Relaxed surfaces of RbKCuVSe4 (F222)

Miller indices refer to the conventional cell with roughly a = 5.6 Å, b = 13.3 Å, c = 23.7 Å. A slab's termination, or an adsorbate's site, needn't be the most stable one. Unless it was free, the lattice is the bulk crystal's, which may come from another functional.

A (011) slab (4 Cu, 4 K, 4 Rb, 16 Se and 4 V atoms), relaxed in r2SCAN+rVV10:
32
Lattice="5.6045 0 0 0 13.572 0 0 0 25.9392" pbc="T T F"
Rb 5.368 0.455 8.033
Se 0.004 4.14 8.178
Se 1.416 10.908 8.242
K 1.597 7.315 8.274
Se 2.591 1.711 9.446
Se 4.407 8.534 9.487
Cu 4.103 3.525 9.947
V 1.294 3.535 9.964
V 0.11 10.344 10.035
Cu 2.908 10.341 10.033
Se 2.627 5.302 10.594
Se 4.394 12.117 10.669
Se 5.578 2.941 11.748
Se 1.422 9.774 11.834
K 1.524 13.375 12.148
Rb 5.49 6.604 12.188
Rb 2.687 3.658 13.752
K 4.326 10.459 13.791
Se 4.225 0.488 14.105
Se 2.776 7.321 14.191
Se 5.429 4.96 15.346
Se 1.592 11.717 15.27
Cu 0.106 13.493 15.906
V 2.912 13.49 15.904
Cu 1.301 6.737 15.992
V 4.096 6.728 15.975
Se 1.605 1.728 16.452
Se 5.393 8.551 16.493
K 4.399 2.948 17.665
Se 4.218 12.927 17.697
Se 2.807 6.122 17.761
Rb 2.566 9.807 17.906

A (001) slab (2 Cu, 2 K, 2 Rb, 8 Se and 2 V atoms), relaxed in r2SCAN+rVV10 with the first 6 atoms held:
16
Lattice="5.6045 0 0 2.8022 6.7023 0 0 0 25.0893" pbc="T T F"
Se 1.312 1.349 10.902
Se 7.095 5.353 10.902
K 4.203 3.351 11.224
Rb 0 0 13.836
Se 2.888 2.038 14.143
Se 5.518 4.664 14.143
Se 4.286 1.333 8.249
K 1.401 3.351 8.156
Se 4.121 5.369 8.249
V 0 0 9.566
Cu 2.802 0 9.592
Cu 1.401 3.351 15.477
V 4.203 3.351 15.5
Se 5.526 2.042 16.836
Se 2.881 4.66 16.836
Rb 2.802 0 17.094

A (111) slab (6 Cu, 6 K, 6 Rb, 24 Se and 6 V atoms), relaxed in r2SCAN+rVV10 with the first 16 atoms held:
48
Lattice="7.2645 0 0 1.0809 12.0815 0 0 0 30.0659" pbc="T T F"
Se 5.445 1.102 13.001
Cu 3.632 5.764 13.148
Rb 7.265 7.377 13.501
Se 1.751 10.391 13.455
Se 1.847 4.265 13.705
V 7.265 11.528 14.41
K 2.551 1.046 14.761
Se 5.513 10.096 14.803
Rb 6.184 3.598 15.32
Se 4.27 6.676 15.271
V 2.551 5.211 15.673
Se 6.923 0.361 16.382
K 2.551 9.376 16.585
Se 0.833 6.374 16.651
Cu 6.184 10.975 16.936
Se 3.255 3.529 17.065
Se 0.505 2.28 8.086
Cu 5.607 6.615 8.263
Rb 2.073 8.667 8.402
Se 3.84 11.447 8.372
Se 3.775 5.336 8.53
K 4.683 1.951 9.332
V 1.114 0.55 9.38
Se 7.635 11.265 9.77
Se 6.488 7.633 10.073
Rb 1.096 4.512 10.46
V 4.625 6.239 10.555
Se 1.948 1.372 11.396
K 4.774 10.566 11.456
Se 3.029 7.491 11.573
Cu 0.021 0.017 11.898
Se 5.283 4.554 11.916
Se 3.497 0.122 18.215
Cu 1.452 4.629 18.21
Se 6.809 9.224 18.438
Rb 5.013 6.202 18.626
Se 6.792 3.267 18.721
V 5.224 10.454 19.5
K 0.387 0.194 19.565
Se 3.297 9.128 19.929
Se 2.235 5.35 20.372
V 0.366 4.053 20.744
Rb 4.151 2.537 21.061
K 7.828 7.955 21.392
Se 6.171 11.182 21.547
Se 6.068 5.33 21.771
Cu 4.306 9.935 21.783
Se 0.839 2.256 22.013

A (101) slab (8 Cu, 8 K, 8 Rb, 32 Se and 8 V atoms), relaxed in r2SCAN+rVV10:
64
Lattice="12.1298 0 0 0 13.4046 0 0 0 27.2595" pbc="T T F"
Se 5.879 11.587 8.02
Se 11.964 11.804 8.145
Rb 8.899 13.209 8.392
K 2.869 10.404 8.617
Se 8.491 9.114 8.673
Se 2.318 0.994 8.764
Cu 6.049 3.35 9.629
Cu 0.258 6.677 9.6
V 6.819 10.277 9.602
V 0.695 13.18 9.711
Se 10.93 5.228 10.535
Se 5.181 8.904 10.518
Se 11.18 1.15 10.617
Se 4.624 4.776 10.638
K 10.74 10.263 10.773
Rb 4.697 13.207 10.757
Se 7.408 2.104 10.934
Rb 7.832 6.761 11.004
Se 1.433 8.039 10.971
K 1.719 3.12 11.176
Se 7.731 11.608 11.28
Se 1.61 11.852 11.391
V 5.834 3.405 12.14
V 12.017 6.641 12.085
Cu 6.114 10.161 12.334
Cu 12.107 13.289 12.423
K 10.199 3.227 13.153
Rb 4.077 6.95 13.206
Se 10.51 7.971 13.151
Se 4.378 2.062 13.251
Se 7.001 4.667 13.626
Se 0.989 5.327 13.583
Se 4.481 11.369 13.634
Se 10.493 12.029 13.676
Se 7.105 8.764 14.009
Rb 7.406 0.248 14.053
Se 0.972 1.269 14.109
K 1.284 9.929 14.106
Cu 11.505 6.587 14.836
Cu 5.369 3.459 14.926
V 5.648 10.107 15.12
V 11.595 13.344 15.174
Se 9.873 5.15 15.869
Se 3.751 4.906 15.979
K 9.763 9.822 16.084
Rb 3.651 0.059 16.256
Se 10.05 1.337 16.289
Se 4.074 8.806 16.326
K 0.742 3.561 16.487
Rb 6.786 6.505 16.502
Se 0.302 7.853 16.642
Se 6.858 11.478 16.622
Se 6.301 2.201 16.741
Se 0.552 11.93 16.725
V 10.787 6.478 17.549
Cu 5.433 10.053 17.631
V 4.664 3.574 17.658
Cu 11.225 13.38 17.66
Se 9.165 7.696 18.496
Se 2.991 2.411 18.586
K 8.614 3.702 18.642
Rb 2.584 6.507 18.867
Se 11.648 5.102 19.115
Se 5.603 4.885 19.239

A (131) slab (6 Cu, 6 K, 6 Rb, 24 Se and 6 V atoms), relaxed in r2SCAN+rVV10 with the first 18 atoms held:
48
Lattice="10.7514 0 0 2.1911 11.9302 0 0 0 27.7448" pbc="T T F"
Cu 5.58 7.116 11.701
Cu 8.764 1.023 12.565
Se 6.758 2.342 12.633
K 3.389 2.643 12.805
Se 10.771 2.305 12.883
V 3.389 6.86 13.429
Se 1.542 8.221 13.422
Rb 8.764 8.494 13.671
Se 5.235 8.161 13.831
Se 6.897 11.432 13.866
K 3.389 11.078 14.054
V 6.573 0.767 14.293
Se 10.631 11.362 14.336
Rb 6.573 4.971 14.916
Se 9.968 5.289 14.862
Se 3.179 5.259 15.059
Cu 11.949 6.605 15.157
Cu 4.382 0.512 16.021
Se 7.655 5.997 7.914
Cu 9.595 7.089 8.267
Se 0.544 2.944 9.315
K 8.045 3.186 9.627
V 7.702 7.216 9.905
Se 5.989 8.687 9.94
Se 9.761 8.417 10.095
Rb 2.537 9.139 10.179
Se 9.109 0.067 10.357
K 7.917 11.315 10.698
V 0.273 1.311 10.819
Se 2.148 0.024 10.9
Se 3.597 5.815 11.393
Rb 10.98 5.434 11.623
Se 7.565 5.771 11.666
Se 2.388 1.854 16.04
K 9.759 2.209 16.043
Se 6.398 1.777 16.347
V 9.711 6.256 16.939
Se 7.839 7.552 16.925
Rb 4.273 8.142 17.131
Se 11.585 7.558 17.38
K 9.586 10.319 17.364
Se 2.35 11.114 17.446
V 2.22 0.363 17.763
Se 6.173 10.875 17.772
Rb 2.101 4.465 18.274
Se 9.468 4.578 18.4
Cu 0.246 0.46 19.314
Se 2.193 1.476 19.814

A (121) slab (10 Cu, 10 K, 10 Rb, 40 Se and 10 V atoms), relaxed in r2SCAN+rVV10 with the first 40 atoms held:
80
Lattice="12.1298 0 0 -2.5895 17.2806 0 0 0 28.5894" pbc="T T F"
Se 9.253 10.301 12.083
Se -0.966 15.51 12.142
Cu 0 0 12.18
Cu 5.418 4.32 12.18
Se 3.765 6.056 12.233
V -1.295 8.64 12.18
V 4.123 12.96 12.18
Se 5.735 11.331 12.257
Se 5.128 14.982 12.585
Se 0.935 2.154 12.689
Rb 2.84 9.26 12.941
K 8.271 13.582 12.944
Rb 7.348 1.101 13.533
K 0.622 5.419 13.531
Se 2.51 12.553 13.76
Se 7.917 16.957 13.921
Se 9.9 3.381 14.198
V 11.482 1.721 14.295
V 4.77 6.041 14.295
Se -0.319 8.591 14.257
Cu 10.188 10.361 14.295
Cu 3.475 14.681 14.295
Se 1.823 16.417 14.348
Se 6.383 4.411 14.372
Se 5.775 8.063 14.7
Se -1.007 12.515 14.804
Rb 3.487 2.34 15.056
K 8.919 6.662 15.059
Rb 5.406 11.462 15.648
K -1.32 15.78 15.646
Se 3.158 5.634 15.875
Se 8.564 10.038 16.036
Se 7.958 13.742 16.312
Se 0.329 1.671 16.372
Cu 10.835 3.441 16.41
Cu 4.123 7.761 16.41
V 9.54 12.082 16.41
V 2.828 16.402 16.41
Se 2.47 9.497 16.463
Se 4.44 14.772 16.487
Cu 6.072 1.172 8.007
Se 4.663 2.931 8.003
Se -0.288 15.835 8.563
Rb 6.185 15.095 9.249
K 1.993 1.695 9.495
Se 9.112 13.611 9.696
Se 7.42 0.887 9.809
Se 11.263 0.072 9.925
V 5.868 2.691 9.989
Se 3.126 13.017 10.012
V -1.95 15.573 10.044
Cu 4.766 11.501 10.224
Se 7.012 4.588 10.417
Se 0.321 9.04 10.684
K 9.966 3.109 10.891
Rb 2.108 16.131 10.983
K -0.243 12.275 11.138
Rb 6.878 7.891 11.396
Se 4.436 2.194 11.692
Se 9.952 6.56 11.818
Se 6.321 1.183 16.806
Se -0.317 5.575 16.888
K 6.712 17.219 17.041
K -0.543 8.884 17.542
Rb 1.685 12.739 17.497
Rb 6.198 4.594 17.786
Se 1.178 16.058 17.885
Se 9.248 3.164 18.163
Cu 8.877 13.513 18.369
V 10.32 5.113 18.552
Se 8.783 6.945 18.587
V 3.424 9.428 18.576
Se -1.642 11.959 18.589
Se 4.96 7.682 18.688
Se 4.512 11.365 18.996
K 7.355 9.872 19.124
Rb 2.172 5.849 19.241
Se 1.716 9.146 20.004
Cu 10.056 6.735 20.451
Se 11.389 4.929 20.616

A (153) slab (10 Cu, 10 K, 10 Rb, 40 Se and 10 V atoms), relaxed in r2SCAN+rVV10 with the first 36 atoms held:
80
Lattice="14.4897 0 0 6.3607 13.2345 0 0 0 29.8854" pbc="T T F"
V 10.496 1.155 12.331
Se 6.912 4.16 12.573
Se 16.425 5.716 12.689
V 12.864 8.757 12.909
Se 12.554 6.494 13.145
Se 12.355 0.24 13.316
K 3.772 2.958 13.39
Cu 8.871 3.123 13.487
Se 8.638 0.741 13.611
K 13.969 3.288 13.584
Se 11.444 13.112 13.903
Rb 6.151 10.567 13.972
Cu 11.238 10.725 14.065
Se 1.42 0.405 14.212
Rb 16.325 10.882 14.158
Se 7.577 7.353 14.449
V 7.245 5.091 14.643
Se 18.15 8.096 14.885
Se 13.174 9.652 15
V 9.612 12.693 15.221
Se 9.302 10.43 15.457
Se 9.103 4.176 15.628
K 15.01 6.894 15.702
Cu 5.619 7.059 15.799
Se 5.386 4.677 15.922
K 10.718 7.224 15.896
Se 1.832 3.814 16.214
Rb 11.029 1.268 16.284
Cu 1.626 1.426 16.377
Rb 6.713 1.584 16.47
Se 12.658 4.341 16.524
Se 18.816 11.289 16.76
V 18.483 9.027 16.955
Se 14.899 12.032 17.197
Se 3.561 0.354 17.312
V 14.49 3.394 17.533
Se 4.769 9.589 7.798
Cu 6.507 8.477 8.705
K 16.554 8.098 9.075
Rb 12.861 2.524 9.441
Se 3.534 5.181 9.428
Se 14.304 5.642 9.585
Se 20.395 12.588 9.766
V 5.412 10.39 9.895
Se 10.155 0.238 10.264
V 16.174 4.733 10.613
Se 7.351 9.22 10.675
Se 1.474 2.48 10.91
Cu 18.465 12.412 11.185
K 8.828 12.393 11.335
Se 18.207 10.027 11.369
K 13.526 12.204 11.361
Rb 9.505 6.566 11.615
Se 14.715 9.141 11.628
Cu 14.47 6.73 11.72
Se 11.05 9.739 11.878
Rb 4.991 6.899 11.972
Se 10.846 3.41 12.137
Se 14.163 1.134 17.751
K 11.919 10.882 17.848
Se 5.823 8.082 17.978
K 7.351 11.206 18.083
Se 16.624 8.632 18.214
Cu 16.875 11.046 18.157
Se 13.162 7.792 18.459
Rb 7.937 5.391 18.605
Cu 12.9 5.409 18.654
Rb 3.401 5.49 18.661
Se 9.546 8.638 19.032
Se 8.935 2.025 19.064
V 15.135 12.993 19.288
Se 14.793 4.291 19.615
V 11.431 7.435 19.897
Se 10.969 5.23 20.065
K 12.015 2.063 20.181
Se 17.062 12.169 20.277
Se 13.286 12.464 20.448
Cu 10.379 9.435 20.988
Rb 14.937 9.549 21.018
Se 11.979 8.228 22.02

A (122) slab (12 Cu, 12 K, 12 Rb, 48 Se and 12 V atoms), relaxed in r2SCAN+rVV10 with the first 44 atoms held:
96
Lattice="13.572 0 0 6.6196 16.1711 0 0 0 29.9232" pbc="T T F"
Se 10.617 6.724 12.255
V 6.786 0.971 12.434
Cu 10.096 9.057 12.434
Se 6.265 3.184 12.738
Rb 9.877 3.455 12.879
Se 5.12 9.373 12.862
K 13.803 5.597 12.995
Se 3.787 5.862 13.126
Se 11.588 15.887 13.051
Cu 0 0 13.444
V 3.31 8.086 13.444
Se 13.095 2.347 13.633
Se 8.604 0.404 13.713
K 3.078 2.489 13.894
Rb 10.315 12.716 14.01
Se 18.382 14.76 14.155
Se 13.927 12.867 14.275
V 10.096 7.114 14.454
Cu 13.406 15.2 14.454
Se 9.575 9.327 14.758
Rb 13.187 9.598 14.899
Se 8.429 15.516 14.882
K 17.113 11.74 15.015
Se 8.278 5.859 15.071
Se 7.097 12.006 15.146
Cu 3.31 6.143 15.464
V 6.62 14.229 15.464
Se 11.914 6.547 15.733
Se 16.405 8.49 15.653
K 6.388 8.632 15.914
Rb 7.005 2.688 16.029
Se 15.072 4.732 16.175
Se 10.617 2.839 16.294
Cu 10.096 5.172 16.474
V 13.406 13.258 16.474
Se 12.884 15.471 16.778
Se 5.12 5.488 16.902
Rb 16.497 15.741 16.919
K 13.803 1.712 17.034
Se 11.588 12.002 17.091
Se 3.787 1.978 17.166
V 3.31 4.201 17.484
Cu 6.62 12.286 17.484
Se 6.143 14.633 17.673
Rb 6.945 10.898 8.019
Se 11.008 9.615 8.258
Se 14.516 12.151 8.281
Se 18.118 13.246 8.53
Cu 12.252 11.644 8.615
Se 17.326 9.69 9.08
K 14.07 8.918 9.18
V 16.564 11.849 9.352
Se 10.395 12.942 9.626
Rb 3.474 0.238 9.894
Se 7.264 0.559 10.14
Se 11.82 2.559 10.202
V 10.398 10.701 10.176
Cu 6.647 2.672 10.573
Se 1.866 3.094 10.846
K 17.257 15.653 10.789
Se 8.36 9.967 10.978
Rb 13.347 13.519 11.133
Se 7.02 15.793 11.106
V 13.592 1.907 11.407
Cu 16.889 9.999 11.415
Se 16.403 12.344 11.609
Se 12.007 10.375 11.752
K 6.177 12.58 11.834
Rb 7.027 6.787 11.924
Se 15.056 8.624 12.205
Se 15.24 12.684 17.683
K 9.669 14.501 17.812
Rb 10.454 8.719 18.137
Se 4.71 10.991 18.158
Se 13.919 9.009 18.318
V 10.123 3.212 18.528
Cu 13.414 11.348 18.51
K 3.33 7.841 18.712
Se 9.728 5.482 18.85
Se 8.379 11.403 18.914
Se 8.271 2.054 19.128
Rb 13.135 5.668 19.203
Cu 3.455 2.507 19.341
Se 11.905 2.49 19.684
V 6.371 10.535 19.656
Se 2.907 4.642 19.781
K 6.708 4.908 19.817
Se 6.33 8.25 19.97
V 13.788 9.51 20.57
Rb 16.384 12.587 20.827
Se 13.085 11.694 20.854
Cu 4.529 9.522 21.167
Se 12.187 8.191 21.436
Se 15.842 9.1 21.577
K 10.035 10.633 21.685
Se 5.855 11.444 21.686

A (155) slab (10 Cu, 10 K, 10 Rb, 40 Se and 10 V atoms), relaxed in r2SCAN+rVV10 with the first 34 atoms held:
80
Lattice="13.572 0 0 3.3098 15.1749 0 0 0 28.9295" pbc="T T F"
Rb 13.187 13.394 12.255
K 13.803 2.723 12.37
V 10.096 8.707 12.578
Se 11.914 10.104 12.642
Se 9.575 13.361 12.558
K 6.388 14.69 12.786
Se 16.405 14.499 13.013
Cu 3.31 10 13.116
Se 5.12 11.578 13.205
Se 8.278 9.737 13.524
Se 10.617 6.799 13.74
Cu 10.096 11.294 13.654
Rb 7.005 6.607 13.978
Se 3.787 7.924 14.227
Se 15.072 11.175 14.173
V 3.31 12.588 14.192
Rb 9.877 3.393 14.407
K 13.803 7.898 14.522
Se 6.265 3.36 14.711
V 10.096 13.881 14.731
Se 8.604 0.104 14.795
K 3.078 4.69 14.939
Se 13.095 4.499 15.166
Cu 0 0 15.269
Se 1.81 1.577 15.357
Se 8.278 14.912 15.676
Cu 6.786 1.294 15.807
Se 10.617 11.974 15.893
Rb 7.005 11.782 16.13
Se 11.762 1.175 16.325
V 13.572 2.587 16.345
Se 3.787 13.099 16.379
Rb 9.877 8.568 16.56
K 13.803 13.073 16.675
Se 9.101 3.868 7.902
Rb 13.196 2.576 8.239
K 6.066 4.847 8.559
Se 2.796 4.145 8.703
Se 5.607 1.565 8.981
Cu 7.882 2.15 9.073
Se 2.011 0.677 9.731
V 3.569 2.298 9.854
V 9.737 3.67 10.092
Rb 13.068 7.945 10.131
Se 9.559 8.17 10.42
Se 9.771 1.402 10.509
Se 11.774 4.688 10.493
Cu 3.258 4.862 10.945
Se 2.695 9.34 10.895
K 6.319 9.549 10.917
Se 5.063 6.484 11.083
Se 8.141 4.61 11.415
Cu 10.058 6.078 11.527
V 3.227 7.444 12.043
Rb 6.817 1.471 12.131
Se 3.761 2.813 12.093
Se 1.456 5.971 12.063
K 3.272 9.807 16.731
V 6.8 3.832 16.905
Se 8.558 5.324 16.945
Se 6.223 8.453 16.86
Cu 13.596 5.206 17.403
Se 1.925 6.671 17.515
Se 4.937 4.766 17.834
Se 7.383 1.943 18.042
Cu 6.709 6.408 18.018
Se 13.832 9.888 18.085
Rb 3.709 1.573 18.202
Se 11.844 6.545 18.437
Se 14.066 3.118 18.517
K 10.599 3.364 18.564
V 13.84 7.675 18.724
V 6.402 8.98 19.09
Se 8.016 10.544 19.265
Cu 2.102 9.24 19.66
Se 4.365 9.795 19.869
Se 7.113 7.12 20.271
Rb 3.823 6.35 20.53
K 10.147 8.444 20.553
Se 14.377 7.684 20.944

A (155) slab (16 Cu, 16 K, 16 Rb, 64 Se and 16 V atoms), relaxed in r2SCAN+rVV10 with the first 32 atoms held:
128
Lattice="13.572 0 0 3.3098 15.1749 0 0 0 35.3868" pbc="T T F"
Se 8.278 14.912 15.676
Cu 6.786 1.294 15.807
Se 10.617 11.974 15.893
Rb 7.005 11.782 16.13
Se 11.762 1.175 16.325
V 13.572 2.587 16.345
Se 3.787 13.099 16.379
Rb 9.877 8.568 16.56
K 13.803 13.073 16.675
V 6.786 3.881 16.883
Se 8.604 5.278 16.947
Se 6.265 8.535 16.863
K 3.078 9.864 17.091
Se 13.095 9.673 17.318
Cu 13.572 5.175 17.421
Se 1.81 6.752 17.51
Se 4.968 4.912 17.829
Se 7.307 1.973 18.045
Cu 6.786 6.468 17.959
Rb 3.695 1.781 18.282
Se 14.049 3.099 18.532
Se 11.762 6.349 18.477
V 13.572 7.762 18.497
Rb 9.877 13.743 18.712
K 10.494 3.072 18.827
V 6.786 9.056 19.035
Se 6.265 13.71 19.015
Se 8.604 10.453 19.1
K 16.65 15.039 19.244
Se 13.095 14.848 19.471
Cu 13.572 10.349 19.574
Se 15.382 11.927 19.662
Se 9.066 3.869 7.889
Rb 13.157 2.557 8.265
K 6.049 4.891 8.617
Se 2.765 4.181 8.729
Se 5.558 1.58 8.959
Cu 7.831 2.142 9.041
Se 1.984 0.712 9.777
V 3.551 2.332 9.864
V 9.679 3.635 10.081
Rb 13.019 7.84 10.093
Se 9.465 8.122 10.367
Se 9.693 1.362 10.469
Se 11.726 4.601 10.545
Se 2.591 9.362 10.917
Cu 3.24 4.902 10.969
K 6.28 9.59 10.974
Se 5.017 6.548 11.131
Se 8.074 4.577 11.4
Cu 9.992 6.041 11.491
Rb 6.781 1.432 12.127
Se 3.802 2.855 12.097
Se 1.418 5.971 12.094
V 3.157 7.485 12.081
Rb 13.165 13.307 12.104
K 14.024 2.68 12.393
V 10.056 8.672 12.505
Se 11.899 10.042 12.529
Se 9.54 13.3 12.544
K 6.305 14.722 12.813
Se 16.342 14.566 13.025
Cu 3.199 10.061 13.126
Se 5.049 11.61 13.218
Se 8.302 9.71 13.565
Cu 10.141 11.255 13.642
Se 10.587 6.758 13.681
Rb 6.932 6.627 14.027
Rb 9.921 3.313 14.211
Se 14.997 11.252 14.2
V 3.25 12.644 14.186
Se 3.669 7.993 14.265
K 13.737 7.932 14.529
Se 6.246 3.373 14.727
V 10.078 13.859 14.706
Se 8.6 0.075 14.757
K 3.063 4.728 14.963
Se 13.083 4.491 15.164
Cu 0.001 0.009 15.279
Se 1.82 1.581 15.366
Se 4.961 10.092 19.969
Cu 6.791 11.643 20.123
Se 7.291 7.159 20.216
Rb 3.687 6.928 20.441
Se 11.763 11.54 20.624
Se 14.062 8.259 20.671
V 13.584 12.949 20.658
Rb 6.561 3.759 20.859
K 10.45 8.287 21.101
Se 5.306 0.437 21.23
Se 2.997 3.661 21.194
V 6.803 14.203 21.2
K 13.381 5.014 21.375
Se 9.802 4.875 21.61
Cu 10.249 0.371 21.729
Se 12.069 1.944 21.796
Se 1.672 0.057 22.124
Cu 3.515 1.598 22.306
Se 7.333 12.306 22.369
Rb 3.725 12.097 22.635
Se 8.461 1.576 22.795
V 10.288 2.971 22.821
Se 14.066 13.476 22.842
Rb 6.348 9.048 23.027
K 10.496 13.508 23.062
K 13.523 10.177 23.187
Se 2.851 8.782 23.346
V 3.495 4.157 23.384
Se 5.222 5.686 23.426
Cu 10.293 5.602 23.83
Se 12.188 7.074 23.955
Se 1.605 5.071 24.291
Se 4.1 2.278 24.531
Cu 3.353 6.735 24.498
Se 10.533 10.3 24.52
Rb 13.977 1.885 24.648
Se 8.508 6.986 24.753
Se 10.787 3.534 24.982
K 7.307 3.764 25.014
V 10.507 8.082 25.132
V 3.04 9.308 25.579
Se 4.668 10.86 25.761
Cu 12.324 9.621 26.127
Se 14.587 10.145 26.349
Se 3.732 7.442 26.758
Rb 13.999 6.672 26.962
K 6.814 8.73 26.994
Se 10.987 8.056 27.368

A (133) slab (8 Cu, 8 K, 8 Rb, 32 Se and 8 V atoms), relaxed in r2SCAN+rVV10 with the first 22 atoms held:
64
Lattice="10.7514 0 0 -4.1781 12.9129 0 0 0 29.7325" pbc="T T F"
K 3.389 12.126 12.203
Se -0.12 12.324 12.551
V 2.191 0.709 12.868
V -0.994 6.811 13.666
Se 7.911 8.124 14.023
Rb 4.382 8.32 14.336
Se 0.853 7.956 14.401
Cu 0 0 14.464
Rb 2.191 4.593 14.592
Se 5.585 4.913 14.626
Se -1.203 4.832 14.807
Se 8.745 1.253 14.883
Se 2.007 1.151 15.113
K 5.376 1.496 15.129
Cu 7.567 6.102 15.262
Se 2.515 11.099 15.31
K -0.994 10.708 15.396
Se 6.249 10.906 15.744
V 4.382 12.204 16.061
V 5.376 5.393 16.859
Se 3.529 6.706 17.216
Rb 0 6.902 17.529
Se 3.043 7.405 7.999
Rb 2.855 11.217 8.099
Cu 8.463 3.185 8.381
Se 6.546 4.346 8.606
Cu 5.128 8.058 8.583
Se 4.811 0.963 8.917
K 3.285 4.201 9.034
Se 8.631 1.122 9.287
V 6.547 2.214 9.687
V 3.243 8.098 10.264
Se 5.355 9.181 10.542
Se 1.588 9.57 10.79
Cu 4.376 1.386 11.245
Rb -1.917 9.787 11.152
Se -0.785 6.329 11.399
Rb 6.59 5.959 11.636
Se 3.16 6.294 11.624
Se 2.39 2.689 11.703
Se 6.391 2.512 11.928
Cu 1.17 7.564 12.076
Se -3.845 12.51 12.117
K 9.816 2.845 12.15
Se 7.227 6.488 17.604
Se 1.173 3.544 17.74
Cu 2.197 11.502 17.656
Rb 8.54 3.176 17.967
Se 5.129 3.412 17.956
Se 0.187 12.778 17.983
K 1.065 0.152 18.32
Se 4.21 12.623 18.299
Cu 3.163 4.687 18.456
Se -1.898 9.721 18.458
K 5.364 9.2 18.581
Se 1.846 9.472 18.869
V -0.033 10.802 19.194
V 0.966 3.969 20.036
Se -0.889 5.205 20.412
Se 2.822 5.121 20.782
Rb 4.191 1.77 20.907
Se 0.755 1.99 21.059
Se -0.256 11.235 21.367
K 0.708 7.838 21.453

A (133) slab (8 Cu, 8 K, 8 Rb, 32 Se and 8 V atoms), relaxed in r2SCAN+rVV10 with the first 22 atoms held:
64
Lattice="10.7514 0 0 -4.1781 12.9129 0 0 0 29.7325" pbc="T T F"
K 3.389 12.126 12.203
Se -0.12 12.324 12.551
V 2.191 0.709 12.868
V -0.994 6.811 13.666
Se 7.911 8.124 14.023
Rb 4.382 8.32 14.336
Se 0.853 7.956 14.401
Cu 0 0 14.464
Rb 2.191 4.593 14.592
Se 5.585 4.913 14.626
Se -1.203 4.832 14.807
Se 8.745 1.253 14.883
Se 2.007 1.151 15.113
K 5.376 1.496 15.129
Cu 7.567 6.102 15.262
Se 2.515 11.099 15.31
K -0.994 10.708 15.396
Se 6.249 10.906 15.744
V 4.382 12.204 16.061
V 5.376 5.393 16.859
Se 3.529 6.706 17.216
Rb 0 6.902 17.529
Se 3.101 7.443 8.002
Rb 2.786 11.213 8.073
Cu 8.485 3.114 8.358
Se 6.597 4.316 8.595
Cu 5.15 8.173 8.607
Se 4.792 0.972 8.914
K 3.326 4.216 9.033
Se 8.619 1.063 9.292
V 6.552 2.193 9.685
V 3.252 8.115 10.28
Se 5.349 9.215 10.607
Se 1.577 9.57 10.792
Rb -1.919 9.789 11.147
Cu 4.373 1.389 11.246
Se -0.787 6.33 11.403
Rb 6.588 5.957 11.619
Se 3.16 6.295 11.624
Se 2.387 2.688 11.703
Se 6.394 2.508 11.928
K 9.811 2.844 12.131
Cu 1.167 7.562 12.074
Se -3.845 12.511 12.119
Se 7.225 6.49 17.604
Se 1.178 3.55 17.746
Cu 2.198 11.499 17.656
Rb 8.543 3.18 17.957
Se 5.131 3.412 17.96
Se 0.191 12.776 17.994
K 1.063 0.155 18.303
Se 4.209 12.625 18.301
Cu 3.167 4.69 18.461
Se -1.896 9.725 18.474
K 5.364 9.202 18.573
Se 1.847 9.471 18.87
V -0.029 10.803 19.203
V 0.969 3.968 20.04
Se -0.884 5.204 20.418
Se 2.827 5.116 20.79
Rb 4.198 1.771 20.912
Se 0.759 1.985 21.055
Se -0.241 11.23 21.379
K 0.716 7.833 21.458

A (311) slab (12 Cu, 12 K, 12 Rb, 48 Se and 12 V atoms), relaxed in r2SCAN+rVV10 with the first 42 atoms held:
96
Lattice="13.572 0 0 -3.6426 17.7073 0 0 0 28.7521" pbc="T T F"
Rb 10.315 9.881 12.172
Se 0.355 10.183 12.211
Cu 6.786 0.222 12.301
Se 1.81 0.753 12.306
Se 8.12 17.426 12.472
Se 11.914 6.656 12.602
Se 8.278 5.713 12.753
Cu 3.31 6.198 12.762
Se 6.143 13.96 12.847
K 9.698 14.253 12.89
V -0.166 12.174 13.223
Rb 9.877 2.516 13.352
Se 7.097 10.36 13.424
Se 6.265 2.24 13.484
K 3.541 10.095 13.557
V 0 0.443 13.685
Rb 0.053 16.079 14.017
Cu 10.096 6.42 14.146
Se 3.665 16.381 14.055
Se 5.12 6.951 14.151
Se 1.5 5.916 14.317
Se 1.652 12.854 14.446
Se -1.984 11.911 14.597
Cu 6.62 12.396 14.607
Se -0.477 2.451 14.691
K 3.078 2.744 14.735
V 6.786 0.665 15.068
Rb -0.385 8.714 15.197
Se 9.575 8.438 15.328
Se -3.166 16.559 15.268
K 6.851 16.293 15.401
V 3.31 6.642 15.529
Rb 7.005 4.569 15.861
Se 10.617 4.872 15.9
Cu -0.166 12.618 15.99
Se 8.429 13.149 15.995
Se 4.81 12.114 16.161
Se 8.604 1.345 16.291
Se 4.968 0.402 16.442
Cu 0 0.887 16.451
Se 2.833 8.649 16.536
K 6.388 8.942 16.579
Se 6.343 1.235 7.901
Se 3.803 15.505 8.539
Se 5.085 5.772 8.678
Se 1.52 4.822 8.902
Cu 10.069 5.596 8.902
K 3.495 1.948 9.222
Cu 6.594 11.666 9.367
V 3.204 17.46 9.494
Rb -0.19 7.629 9.609
Se 9.576 7.633 9.732
V 3.323 5.62 10.039
K 6.61 15.604 9.998
Rb 7.026 3.543 10.313
Se 10.674 3.969 10.336
Se 8.482 12.341 10.408
Se 4.763 11.229 10.608
Cu -0.153 11.812 10.724
Se 8.625 0.557 10.772
Se 1.351 17.17 10.881
Se 2.886 7.709 10.967
K 6.226 7.916 10.992
Cu -0.025 0.134 11.165
V 10.097 5.998 11.396
Rb 2.867 14.133 11.445
Se -0.75 13.802 11.571
Se 3.816 4.098 11.721
K 0.354 3.986 11.843
V 6.624 11.965 11.869
V 10.076 6.856 16.948
Se -0.646 14.741 17.036
Rb 2.919 14.845 17.001
Se 3.791 4.994 17.147
K 0.159 4.662 17.262
V 6.611 12.84 17.403
Cu 6.811 0.974 17.591
Se 1.835 1.671 17.77
Se 0.293 11.135 17.816
Se 11.712 0.667 17.935
Cu 3.236 6.991 18.026
Rb 10.326 10.691 18.054
Se 11.866 7.449 18.153
Se 8.27 6.594 18.285
Se 6.06 14.791 18.365
K 9.509 15.275 18.542
V -0.184 13.22 18.737
Se 7.005 11.265 18.961
Rb 10.048 3.537 19.064
K 3.475 11.481 19.142
V -0.022 1.405 19.183
Rb -0.242 16.91 19.712
Se 1.585 13.968 19.946
Se -1.969 13.159 20.063
Se -0.448 3.376 20.163
Se -3.259 17.595 20.763
